Relaxed point defects in Ca2HfO4 (Pmc21)

Each is one defect in a periodic cell, named by the atoms that it adds and removes. Nearby atoms may have rearranged, and its site needn't be the most stable one. Unless it was free, the lattice is the bulk crystal's, which may come from another functional.

One O vacancy (Ca32Hf16O63, charge +2), loosely relaxed in r2SCAN:
111
Lattice="0 0 -11.4738 -11.9913 0 0 0 11.2277 -5.7369" pbc="T T T"
O -8.367 10.969 -15.909
O -3.62 10.973 -15.909
O -7.575 8.137 -15.364
O -4.414 8.139 -15.365
Ca 0.001 9.122 -14.954
Ca -9.69 7.071 -14.492
Ca -2.297 7.07 -14.494
O -5.995 10.399 -14.411
Hf -7.975 9.828 -14.222
Hf -4.015 9.831 -14.223
O -11.989 6.799 -14.145
O -9.973 9.355 -14.022
O -2.018 9.352 -14.022
Ca -5.994 7.081 -13.912
O -8.354 5.886 -13.032
O -3.639 5.891 -13.036
O -7.581 3.078 -12.504
O -4.408 3.081 -12.505
O -7.584 8.688 -12.508
O -4.406 8.69 -12.509
Ca -11.99 1.236 -11.932
Ca 0.001 6.905 -11.787
Ca -9.84 9.774 -11.695
Ca -2.149 9.776 -11.696
O -5.994 0.832 -11.565
Ca -9.807 4.123 -11.643
Ca -2.182 4.126 -11.644
O -5.995 6.458 -11.52
Hf -7.963 1.384 -11.39
Hf -4.026 1.386 -11.39
Hf -7.985 7.011 -11.339
Hf -4.004 7.013 -11.339
O -11.99 4.701 -11.242
O -9.979 1.866 -11.135
O -2.009 1.869 -11.136
Ca -5.996 4.17 -11.077
O -9.95 7.549 -11.129
O -2.04 7.55 -11.13
Ca -5.996 9.756 -11.08
O -11.99 10.279 -11.131
O -8.409 5.332 -10.169
O -3.583 5.333 -10.17
O -8.394 10.936 -10.188
O -3.591 10.94 -10.186
O -7.622 2.511 -9.621
O -4.369 2.514 -9.621
O -7.575 8.135 -9.62
O -4.414 8.137 -9.621
Ca -11.99 4.471 -8.948
Ca 0 9.901 -8.871
Ca -9.616 1.457 -8.836
Ca -2.373 1.46 -8.837
Ca -9.81 7.115 -8.801
Ca -2.178 7.115 -8.802
O -5.996 4.756 -8.671
O -5.995 10.383 -8.688
Hf -8.004 4.24 -8.477
Hf -3.988 4.243 -8.477
Hf -7.984 9.826 -8.5
Hf -4.005 9.828 -8.501
O -9.991 3.622 -8.286
O -2 3.626 -8.288
O -11.989 6.615 -8.317
Ca -5.996 1.482 -8.19
Ca -5.993 7.095 -8.201
O -9.944 9.315 -8.22
O -2.046 9.313 -8.218
O -8.386 0.278 -7.312
O -3.599 0.28 -7.312
O -8.463 5.876 -7.295
O -3.529 5.879 -7.298
O -7.585 3.073 -6.773
O -4.403 3.074 -6.775
O -7.58 8.69 -6.761
O -4.41 8.692 -6.761
Ca -11.989 6.801 -6.039
Ca -9.828 4.119 -5.927
Ca -2.161 4.122 -5.928
Ca -9.779 9.786 -5.919
Ca -2.21 9.786 -5.918
O -5.993 0.831 -5.808
O -5.995 6.458 -5.83
Hf -7.974 1.382 -5.61
Hf -4.013 1.383 -5.611
Hf -8.002 7.011 -5.623
Hf -3.987 7.012 -5.624
O 0.001 10.32 -5.46
O -9.917 1.931 -5.351
O -2.071 1.935 -5.351
Ca -5.994 4.155 -5.356
O -11.989 4.63 -5.392
O -9.982 7.584 -5.313
O -2.007 7.583 -5.315
Ca -5.996 9.75 -5.337
Ca 0.001 1.264 -5.195
O -8.415 5.346 -4.438
O -3.576 5.347 -4.439
O -7.576 2.528 -3.882
O -4.413 2.53 -3.883
Ca -11.99 4.501 -3.114
Ca -9.699 1.524 -3.005
Ca -2.289 1.526 -3.006
O -5.995 4.79 -2.965
O -11.99 0.989 -2.828
Hf -7.975 4.238 -2.753
Hf -4.015 4.239 -2.754
Ca -5.994 1.451 -2.494
O -9.961 3.737 -2.493
O -2.028 3.74 -2.494
O -8.381 0.273 -1.578
O -3.607 0.276 -1.579

One O vacancy (Ca32Hf16O63), loosely relaxed in r2SCAN:
111
Lattice="0 0 -11.4738 -11.9913 0 0 0 11.2277 -5.7369" pbc="T T T"
O -8.39 10.952 -15.918
O -3.597 10.96 -15.917
O -7.568 8.149 -15.376
O -4.424 8.151 -15.376
Ca 0.001 9.828 -14.726
Ca -9.795 7.07 -14.53
Ca -2.195 7.074 -14.534
O -5.994 10.393 -14.418
Hf -7.986 9.837 -14.22
Hf -4.002 9.84 -14.223
O 0 6.616 -14.055
O -9.946 9.288 -13.992
O -2.043 9.291 -13.991
Ca -5.995 7.093 -13.93
O -8.381 5.903 -13.058
O -3.61 5.908 -13.061
O -7.561 3.081 -12.51
O -4.43 3.085 -12.511
O -7.571 8.698 -12.504
O -4.421 8.701 -12.506
Ca 0 6.859 -11.765
Ca -0.002 1.213 -11.724
Ca -9.814 4.138 -11.656
Ca -2.178 4.14 -11.658
Ca -9.845 9.76 -11.665
Ca -2.146 9.759 -11.667
O -5.996 0.82 -11.566
O -5.996 6.448 -11.554
Hf -7.976 1.388 -11.37
Hf -4.017 1.39 -11.373
Hf -7.986 7.008 -11.357
Hf -4.006 7.01 -11.358
O -0.001 4.668 -11.192
O -9.937 1.916 -11.144
O -2.057 1.919 -11.146
Ca -5.997 4.153 -11.071
O -9.95 7.535 -11.121
O -2.041 7.535 -11.122
Ca -5.997 9.762 -11.075
O -0.001 10.26 -11.061
O -8.385 5.328 -10.197
O -3.602 5.332 -10.196
O -8.402 10.936 -10.194
O -3.591 10.937 -10.196
O -7.582 2.525 -9.628
O -4.408 2.528 -9.631
O -7.57 8.144 -9.637
O -4.423 8.147 -9.639
Ca -11.99 4.35 -8.907
Ca -9.748 1.502 -8.805
Ca -2.241 1.502 -8.804
Ca -9.827 7.084 -8.799
Ca -2.165 7.087 -8.8
Ca -11.989 9.991 -8.799
O -5.994 4.802 -8.689
O -5.995 10.395 -8.696
Hf -7.977 4.241 -8.49
Hf -4.011 4.242 -8.49
Hf -7.983 9.835 -8.498
Hf -4.007 9.835 -8.498
O -9.935 3.711 -8.262
O -2.054 3.71 -8.263
O -0.001 6.556 -8.298
Ca -5.994 1.467 -8.184
Ca -5.996 7.102 -8.194
O -9.936 9.295 -8.235
O -2.053 9.297 -8.235
O -8.386 0.293 -7.322
O -3.607 0.296 -7.321
O -8.392 5.908 -7.327
O -3.594 5.909 -7.326
O -7.577 3.077 -6.771
O -4.414 3.079 -6.772
O -7.565 8.695 -6.766
O -4.426 8.697 -6.766
Ca -11.99 6.863 -6.023
Ca -9.827 4.139 -5.933
Ca -2.164 4.14 -5.933
Ca -9.788 9.744 -5.928
Ca -2.204 9.748 -5.927
O -5.997 0.838 -5.795
Ca -0.001 1.224 -5.824
O -5.994 6.434 -5.82
Hf -7.989 1.389 -5.609
Hf -4.006 1.392 -5.608
Hf -7.981 7 -5.622
Hf -4.008 7.003 -5.622
O 0.001 10.205 -5.508
O 0 4.669 -5.413
O -9.944 7.531 -5.371
O -2.045 7.535 -5.373
O -9.942 1.937 -5.336
O -2.052 1.936 -5.333
Ca -5.995 4.135 -5.334
Ca -5.998 9.756 -5.327
O -8.394 5.323 -4.46
O -3.595 5.328 -4.458
O -7.562 2.534 -3.893
O -4.429 2.537 -3.893
Ca 0.001 4.401 -3.139
Ca -9.803 1.502 -3.016
Ca -2.188 1.503 -3.012
O -5.996 4.802 -2.957
Hf -7.979 4.23 -2.753
Hf -4.013 4.233 -2.754
O 0 0.989 -2.58
Ca -5.994 1.464 -2.475
O -9.947 3.722 -2.502
O -2.044 3.725 -2.504
O -8.386 0.28 -1.586
O -3.606 0.282 -1.589

One O vacancy (Ca32Hf16O63, charge +1, atomic moments summing to 0.2 μB), loosely relaxed in r2SCAN:
111
Lattice="0 0 -11.4738 -11.9913 0 0 0 11.2277 -5.7369" pbc="T T T"
O -8.39 10.959 -15.91
O -3.603 10.962 -15.911
O -7.566 8.145 -15.371
O -4.427 8.147 -15.373
Ca -0.001 9.422 -14.843
Ca -9.729 7.071 -14.518
Ca -2.265 7.073 -14.519
O -5.997 10.408 -14.415
Hf -7.976 9.836 -14.22
Hf -4.018 9.837 -14.222
O -0.002 6.79 -14.128
O -9.944 9.308 -13.993
O -2.051 9.311 -13.994
Ca -5.995 7.085 -13.917
O -3.637 5.903 -13.052
O -8.36 5.899 -13.048
O -7.581 3.076 -12.504
O -4.413 3.079 -12.505
O -7.57 8.693 -12.504
O -4.423 8.696 -12.505
Ca 0.001 1.196 -11.871
Ca 0.001 6.906 -11.784
Ca -9.835 9.761 -11.678
Ca -2.159 9.761 -11.678
O -5.996 0.831 -11.558
Ca -9.815 4.13 -11.645
Ca -2.179 4.131 -11.644
O -5.996 6.444 -11.532
Hf -7.978 1.383 -11.369
Hf -4.015 1.386 -11.37
Hf -7.983 7.008 -11.347
Hf -4.011 7.01 -11.348
O -9.973 1.883 -11.155
O -2.019 1.883 -11.154
O -0.002 4.705 -11.224
Ca -5.999 4.157 -11.073
O -9.945 7.536 -11.123
O -2.047 7.535 -11.127
Ca -5.998 9.762 -11.076
O -0.001 10.207 -11.092
O -8.394 5.325 -10.184
O -3.599 5.329 -10.184
O -8.392 10.933 -10.194
O -3.599 10.938 -10.193
O -7.619 2.509 -9.62
O -4.378 2.512 -9.622
O -7.569 8.136 -9.628
O -4.424 8.139 -9.63
Ca -0.001 4.419 -8.928
Ca -9.734 1.458 -8.815
Ca -2.256 1.461 -8.815
Ca -9.817 7.094 -8.8
Ca -2.175 7.096 -8.802
Ca -0.001 9.926 -8.831
O -5.997 4.762 -8.681
O -5.996 10.395 -8.691
Hf -7.999 4.231 -8.484
Hf -3.996 4.232 -8.485
Hf -7.982 9.829 -8.502
Hf -4.01 9.83 -8.504
O -9.968 3.664 -8.277
O -2.027 3.666 -8.279
O -0.001 6.59 -8.3
Ca -5.997 1.48 -8.188
Ca -5.995 7.085 -8.204
O -9.935 9.298 -8.23
O -2.057 9.299 -8.229
O -8.399 0.288 -7.316
O -3.596 0.291 -7.319
O -8.425 5.888 -7.312
O -3.569 5.892 -7.315
O -7.583 3.078 -6.768
O -4.411 3.08 -6.77
O -7.571 8.691 -6.765
O -4.423 8.693 -6.766
Ca 0 6.845 -6.018
Ca -9.835 4.132 -5.933
Ca -2.159 4.133 -5.934
Ca -9.77 9.76 -5.932
Ca -2.223 9.76 -5.931
O -5.997 0.837 -5.806
O -5.997 6.44 -5.83
Hf -7.982 1.386 -5.611
Hf -4.012 1.388 -5.613
Hf -7.99 7.004 -5.626
Hf -4.004 7.006 -5.626
O -0.001 10.233 -5.532
Ca -0.002 1.21 -5.404
O -0.001 4.662 -5.388
O -9.922 1.944 -5.326
O -2.073 1.945 -5.328
Ca -5.997 4.143 -5.342
O -9.957 7.559 -5.343
O -2.037 7.558 -5.345
Ca -5.998 9.749 -5.332
O -3.59 5.336 -4.451
O -8.405 5.334 -4.448
O -7.574 2.528 -3.88
O -4.421 2.53 -3.882
Ca -0.001 4.494 -3.115
Ca -9.74 1.524 -3.001
Ca -2.254 1.527 -3.003
O -5.998 4.793 -2.958
O -0.002 0.993 -2.813
Hf -7.977 4.237 -2.751
Hf -4.018 4.239 -2.753
Ca -5.997 1.461 -2.475
O -9.96 3.746 -2.495
O -2.034 3.749 -2.495
O -8.382 0.271 -1.577
O -3.609 0.274 -1.579

One O vacancy (Ca32Hf16O63, charge -2, atomic moments summing to 1.2 μB), relaxed in r2SCAN:
111
Lattice="0 0 -11.4738 -11.9913 0 0 0 11.2277 -5.7369" pbc="T T T"
O -8.439 11.014 -15.861
O -3.583 10.962 -15.907
O -4.402 8.139 -15.358
O -7.57 8.169 -15.409
Ca -11.966 10.022 -14.617
Ca -9.753 7.149 -14.504
Ca -2.16 7.097 -14.535
O -5.975 10.385 -14.407
Hf -4.006 9.843 -14.221
O -11.97 6.574 -14.05
O -2.025 9.311 -13.978
Hf -8.03 10.065 -14.014
Ca -6.069 7.157 -13.946
O -9.963 9.303 -13.921
O -8.398 5.871 -13.046
O -3.541 5.894 -13.031
O -7.55 3.061 -12.529
O -4.414 3.091 -12.504
O -7.552 8.591 -12.532
O -4.417 8.704 -12.488
Ca -11.973 1.24 -11.773
Ca -0.015 6.834 -11.773
Ca -2.186 4.128 -11.668
Ca -9.805 4.167 -11.684
Ca -2.195 9.758 -11.651
O -5.995 0.804 -11.559
Ca -9.879 9.662 -11.572
O -5.974 6.41 -11.544
Hf -7.987 1.387 -11.351
Hf -4.019 1.384 -11.382
Hf -7.973 6.972 -11.358
Hf -4.008 7.004 -11.352
O -9.945 1.96 -11.156
O -0.011 4.65 -11.179
O -2.041 1.906 -11.147
Ca -6.022 4.119 -11.065
O -9.961 7.431 -11.093
O -2.039 7.548 -11.107
Ca -6.081 9.816 -11.142
O -0.046 10.241 -11.126
O -8.36 5.294 -10.202
O -3.554 5.345 -10.171
O -3.585 10.952 -10.166
O -8.455 10.937 -10.142
O -7.529 2.585 -9.695
O -4.391 2.558 -9.659
O -7.595 8.125 -9.628
O -4.403 8.118 -9.603
Ca -0.01 4.386 -8.899
Ca -9.862 1.533 -8.845
Ca -2.205 1.482 -8.814
Ca -9.804 7.054 -8.776
Ca -2.18 7.099 -8.791
Ca -0.002 9.997 -8.849
O -5.973 4.799 -8.681
O -6.01 10.387 -8.711
Hf -7.97 4.22 -8.482
Hf -3.994 4.24 -8.486
Hf -8.007 9.83 -8.488
Hf -4.03 9.83 -8.486
O -0.048 1 -8.369
O -9.956 3.752 -8.265
O -0.008 6.572 -8.299
Ca -5.977 1.497 -8.199
O -2.034 3.693 -8.242
Ca -6.028 7.089 -8.174
O -9.961 9.266 -8.222
O -2.052 9.308 -8.227
O -3.585 0.279 -7.304
O -8.349 5.909 -7.33
O -3.567 5.902 -7.307
O -7.589 3.046 -6.822
O -4.398 3.089 -6.765
O -7.56 8.684 -6.771
O -4.439 8.701 -6.743
Ca -11.944 1.188 -6.064
Ca -11.985 6.852 -6.017
Hf -8.088 1.185 -5.869
Ca -9.781 4.115 -5.913
Ca -2.158 4.122 -5.92
Ca -9.774 9.74 -5.876
Ca -2.18 9.765 -5.916
O -5.975 6.399 -5.804
O -5.982 0.909 -5.74
Hf -4.004 1.388 -5.61
Hf -7.965 7.008 -5.583
Hf -4.005 6.995 -5.611
O -2.013 1.911 -5.378
O -9.97 1.952 -5.386
O -11.979 4.667 -5.444
O -9.946 7.517 -5.382
O -2.035 7.557 -5.38
O -11.972 10.267 -5.443
Ca -6.077 4.018 -5.325
Ca -6.073 9.726 -5.243
O -8.386 5.327 -4.454
O -3.521 5.352 -4.427
O -7.587 2.56 -3.904
O -4.388 2.552 -3.889
Ca -11.975 4.385 -3.168
Ca -9.747 1.485 -3.129
Ca -2.157 1.477 -3.062
O -5.978 4.813 -2.953
Hf -7.979 4.198 -2.772
Hf -4.001 4.248 -2.753
O -11.967 0.958 -2.567
Ca -6.044 1.471 -2.537
O -9.951 3.695 -2.51
O -2.026 3.689 -2.506
O -8.407 0.255 -1.558
O -3.589 0.278 -1.587

One O vacancy (Ca32Hf16O63, charge -4), loosely relaxed in r2SCAN:
111
Lattice="0 0 -11.4738 -11.9913 0 0 0 11.2277 -5.7369" pbc="T T T"
O -3.584 10.973 -15.905
O -8.485 11.052 -15.861
O -7.549 8.102 -15.451
O -4.386 8.127 -15.354
Ca -11.927 10.074 -14.578
Ca -9.732 7.144 -14.517
Ca -2.153 7.119 -14.542
O -5.974 10.363 -14.404
Hf -4.024 9.852 -14.219
O -11.976 6.549 -14.06
O -2.012 9.33 -13.985
Ca -6.095 7.196 -13.938
O -10.002 9.219 -13.915
Hf -8.078 10.175 -13.915
O -8.393 5.871 -13.047
O -3.501 5.894 -13.015
O -7.543 3.072 -12.527
O -4.409 3.106 -12.497
O -7.556 8.554 -12.535
O -4.411 8.706 -12.483
Ca -11.964 1.236 -11.753
Ca -0.017 6.845 -11.792
Ca -2.191 4.125 -11.672
Ca -9.801 4.193 -11.692
Ca -2.207 9.773 -11.658
O -5.996 0.798 -11.573
Ca -9.882 9.635 -11.571
O -5.957 6.405 -11.543
Hf -4.034 1.385 -11.388
Hf -7.966 6.979 -11.359
Hf -7.998 1.387 -11.345
Hf -4.005 7.013 -11.348
O -2.046 1.901 -11.168
O -9.948 1.999 -11.192
O -0.023 4.658 -11.184
Ca -6.169 9.89 -11.208
Ca -6.039 4.122 -11.062
O -9.966 7.373 -11.076
O -2.033 7.562 -11.106
O -0.075 10.218 -11.107
O -8.324 5.271 -10.228
O -3.524 5.354 -10.163
O -3.578 10.958 -10.152
O -8.503 10.932 -10.094
O -7.51 2.604 -9.722
O -4.382 2.566 -9.665
O -7.612 8.098 -9.607
O -4.376 8.093 -9.576
Ca -9.851 1.554 -8.86
Ca -0.016 4.367 -8.909
Ca -2.232 1.488 -8.825
Ca -9.802 7.032 -8.775
Ca -2.179 7.105 -8.793
Ca -11.987 10.003 -8.84
O -5.956 4.813 -8.695
O -6.018 10.371 -8.714
Hf -7.958 4.212 -8.487
Hf -3.995 4.244 -8.483
Hf -8.03 9.827 -8.491
Hf -4.044 9.825 -8.487
O -0.083 1.082 -8.446
O -9.956 3.798 -8.28
O -0.016 6.559 -8.299
Ca -6.017 1.487 -8.168
O -2.036 3.693 -8.244
Ca -6.042 7.094 -8.173
O -9.977 9.233 -8.188
O -2.051 9.314 -8.211
O -8.32 5.918 -7.366
O -3.569 0.274 -7.289
O -3.536 5.9 -7.3
O -7.588 3.067 -6.844
O -4.376 3.107 -6.754
O -7.557 8.669 -6.767
O -4.444 8.702 -6.732
Ca -11.895 1.155 -6.12
Hf -8.147 1.108 -5.958
Ca -11.988 6.853 -6.023
Ca -9.776 4.1 -5.921
Ca -2.152 4.108 -5.923
Ca -2.178 9.773 -5.903
O -5.952 6.363 -5.826
Ca -9.755 9.708 -5.839
O -5.973 0.984 -5.696
Hf -4.008 1.391 -5.603
Hf -7.947 6.977 -5.595
Hf -4.006 6.99 -5.609
O -11.984 4.679 -5.451
O -1.993 1.906 -5.376
O -10.015 1.992 -5.355
O -9.94 7.471 -5.403
O -2.03 7.57 -5.388
O -11.962 10.258 -5.433
Ca -6.118 3.943 -5.314
Ca -6.131 9.716 -5.201
O -8.362 5.289 -4.481
O -3.472 5.365 -4.411
O -7.57 2.576 -3.853
O -4.367 2.565 -3.87
Ca -9.715 1.499 -3.151
Ca -11.973 4.371 -3.182
Ca -2.145 1.471 -3.069
O -5.96 4.84 -2.948
Hf -7.968 4.205 -2.762
Hf -3.995 4.262 -2.752
Ca -6.054 1.454 -2.553
O -11.961 0.957 -2.545
O -9.948 3.717 -2.511
O -2.017 3.678 -2.5
O -3.595 0.28 -1.592
O -8.409 0.241 -1.542

One O vacancy (Ca32Hf16O63, charge -3, atomic moments summing to 0.6 μB), loosely relaxed in r2SCAN:
111
Lattice="0 0 -11.4738 -11.9913 0 0 0 11.2277 -5.7369" pbc="T T T"
O -3.581 10.968 -15.901
O -8.469 11.052 -15.856
O -7.557 8.139 -15.429
O -4.398 8.14 -15.352
Ca -11.956 10.025 -14.601
Ca -2.16 7.105 -14.535
Ca -9.727 7.17 -14.496
O -5.979 10.39 -14.404
Hf -4.014 9.849 -14.216
O -11.966 6.587 -14.054
O -2.027 9.316 -13.975
Hf -8.041 10.129 -13.955
Ca -6.087 7.173 -13.942
O -9.962 9.303 -13.908
O -8.404 5.861 -13.042
O -3.52 5.893 -13.019
O -7.544 3.067 -12.532
O -4.403 3.1 -12.496
O -7.547 8.546 -12.544
O -4.418 8.707 -12.481
Ca -11.971 1.233 -11.781
Ca -0.014 6.853 -11.777
Ca -2.186 4.129 -11.669
Ca -9.805 4.182 -11.695
O -5.991 0.806 -11.566
Ca -9.852 9.663 -11.559
Ca -2.2 9.764 -11.649
O -5.964 6.399 -11.537
Hf -4.023 1.384 -11.384
Hf -7.967 6.972 -11.358
Hf -7.994 1.388 -11.347
Hf -4.009 7.01 -11.347
O -2.038 1.904 -11.153
O -9.952 1.982 -11.191
O -0.015 4.666 -11.184
Ca -6.155 9.856 -11.186
Ca -6.032 4.115 -11.061
O -9.96 7.417 -11.087
O -2.038 7.559 -11.105
O -0.053 10.224 -11.123
O -8.35 5.28 -10.211
O -3.533 5.351 -10.164
O -3.575 10.96 -10.156
O -8.478 10.946 -10.098
O -7.523 2.594 -9.707
O -4.385 2.56 -9.657
O -7.604 8.106 -9.612
O -4.382 8.099 -9.58
Ca -9.877 1.541 -8.878
Ca -0.011 4.395 -8.904
Ca -2.211 1.484 -8.816
Ca -9.797 7.047 -8.778
Ca -2.182 7.105 -8.79
Ca -11.99 9.99 -8.848
O -5.964 4.801 -8.685
O -6.012 10.382 -8.715
Hf -7.97 4.214 -8.48
Hf -3.99 4.245 -8.484
Hf -8.016 9.828 -8.485
Hf -4.038 9.828 -8.489
O -0.066 1.002 -8.377
O -9.961 3.767 -8.267
O -0.01 6.577 -8.295
Ca -5.997 1.514 -8.19
O -2.028 3.692 -8.242
Ca -6.036 7.089 -8.172
O -9.967 9.25 -8.203
O -2.052 9.312 -8.221
O -3.58 0.278 -7.296
O -8.341 5.91 -7.342
O -3.549 5.901 -7.298
O -7.574 3.059 -6.832
O -4.38 3.099 -6.759
O -7.556 8.677 -6.765
O -4.439 8.704 -6.734
Ca -11.937 1.166 -6.075
Ca -11.98 6.853 -6.014
Hf -8.106 1.14 -5.918
Ca -9.772 4.085 -5.907
Ca -2.152 4.119 -5.919
Ca -9.763 9.733 -5.856
Ca -2.181 9.769 -5.913
O -5.964 6.384 -5.813
O -5.979 0.954 -5.732
Hf -4.005 1.39 -5.606
Hf -7.959 6.995 -5.584
Hf -4.007 6.995 -5.608
O -9.985 1.931 -5.387
O -2.005 1.913 -5.375
O -11.975 4.67 -5.443
O -9.943 7.509 -5.378
O -2.031 7.564 -5.379
O -11.968 10.264 -5.435
Ca -6.094 3.982 -5.32
Ca -6.105 9.723 -5.222
O -8.379 5.312 -4.464
O -3.495 5.363 -4.414
O -7.581 2.568 -3.884
O -4.379 2.556 -3.877
Ca -11.973 4.398 -3.169
Ca -9.728 1.484 -3.139
Ca -2.154 1.476 -3.064
O -5.969 4.823 -2.95
Hf -7.976 4.199 -2.768
Hf -3.999 4.255 -2.75
O -11.967 0.949 -2.57
Ca -6.057 1.465 -2.541
O -9.953 3.699 -2.521
O -2.019 3.687 -2.504
O -3.586 0.276 -1.584
O -8.405 0.243 -1.545

One O vacancy (Ca32Hf16O63, charge -1, atomic moments summing to 0.6 μB), relaxed in r2SCAN:
111
Lattice="0 0 -11.4738 -11.9913 0 0 0 11.2277 -5.7369" pbc="T T T"
O -8.43 10.992 -15.884
O -3.594 10.954 -15.911
O -4.41 8.148 -15.356
O -7.574 8.184 -15.378
Ca -11.979 10.011 -14.623
Ca -2.166 7.097 -14.525
Ca -9.771 7.151 -14.49
O -5.983 10.41 -14.385
Hf -4.001 9.845 -14.213
Hf -7.996 9.955 -14.106
O -11.968 6.593 -14.041
O -2.031 9.311 -13.975
Ca -6.039 7.12 -13.934
O -9.943 9.371 -13.92
O -8.402 5.862 -13.048
O -3.568 5.894 -13.043
O -7.56 3.059 -12.531
O -4.417 3.084 -12.505
O -7.535 8.59 -12.531
O -4.414 8.7 -12.488
Ca -11.98 1.238 -11.772
Ca -0.006 6.84 -11.759
Ca -2.18 4.133 -11.666
Ca -9.806 4.153 -11.682
O -5.996 0.816 -11.551
Ca -9.834 9.694 -11.566
Ca -2.187 9.75 -11.648
O -5.976 6.406 -11.542
Hf -4.01 1.385 -11.369
Hf -7.973 6.969 -11.356
Hf -7.993 1.384 -11.35
Hf -4.005 7 -11.35
O -0.003 4.65 -11.181
O -9.951 1.948 -11.143
O -2.039 1.912 -11.131
Ca -6.018 4.118 -11.063
O -9.949 7.467 -11.107
O -2.038 7.541 -11.108
Ca -6.055 9.768 -11.105
O -0.026 10.253 -11.142
O -8.375 5.301 -10.192
O -3.56 5.34 -10.173
O -3.587 10.953 -10.173
O -8.426 10.951 -10.127
O -7.555 2.572 -9.673
O -4.397 2.556 -9.653
O -7.581 8.131 -9.633
O -4.409 8.13 -9.614
Ca 0.001 4.384 -8.897
Ca -0.004 9.989 -8.864
Ca -9.834 1.513 -8.832
Ca -2.187 1.484 -8.804
Ca -9.808 7.066 -8.785
Ca -2.177 7.095 -8.788
O -5.979 4.798 -8.679
O -6.002 10.395 -8.699
Hf -7.975 4.228 -8.472
Hf -3.994 4.239 -8.485
Hf -7.996 9.832 -8.479
Hf -4.019 9.836 -8.486
O -0.023 0.973 -8.325
O -0.002 6.571 -8.296
Ca -5.983 1.513 -8.216
O -9.949 3.726 -8.246
O -2.032 3.695 -8.238
Ca -6.012 7.093 -8.176
O -9.957 9.277 -8.233
O -2.049 9.307 -8.231
O -3.578 0.285 -7.307
O -8.377 5.913 -7.312
O -3.585 5.906 -7.307
O -7.562 3.088 -6.786
O -4.403 3.088 -6.764
O -7.562 8.692 -6.761
O -4.43 8.705 -6.746
Ca 0.001 1.201 -6.044
Ca -11.979 6.847 -6.011
Ca -9.786 4.111 -5.91
Ca -2.162 4.138 -5.918
Ca -9.795 9.76 -5.899
Ca -2.18 9.759 -5.916
O -5.992 0.842 -5.822
O -5.988 6.432 -5.797
Hf -8.014 1.284 -5.747
Hf -4.001 1.39 -5.616
Hf -7.983 7.017 -5.588
Hf -4.005 7.005 -5.608
O -9.942 1.876 -5.455
O -2.032 1.922 -5.376
O -11.974 4.654 -5.431
O -9.95 7.545 -5.354
O -2.035 7.543 -5.372
O -11.985 10.271 -5.438
Ca -6.028 4.098 -5.331
Ca -6.041 9.741 -5.27
O -8.396 5.339 -4.444
O -3.569 5.339 -4.439
O -7.583 2.538 -3.931
O -4.413 2.537 -3.896
Ca -11.98 4.398 -3.152
Ca -9.774 1.457 -3.109
Ca -2.166 1.476 -3.057
O -5.99 4.794 -2.952
Hf -7.986 4.2 -2.773
Hf -4.006 4.235 -2.751
O -11.974 0.955 -2.574
Ca -6.027 1.474 -2.49
O -9.952 3.673 -2.532
O -2.034 3.693 -2.513
O -8.411 0.26 -1.558
O -3.593 0.284 -1.584
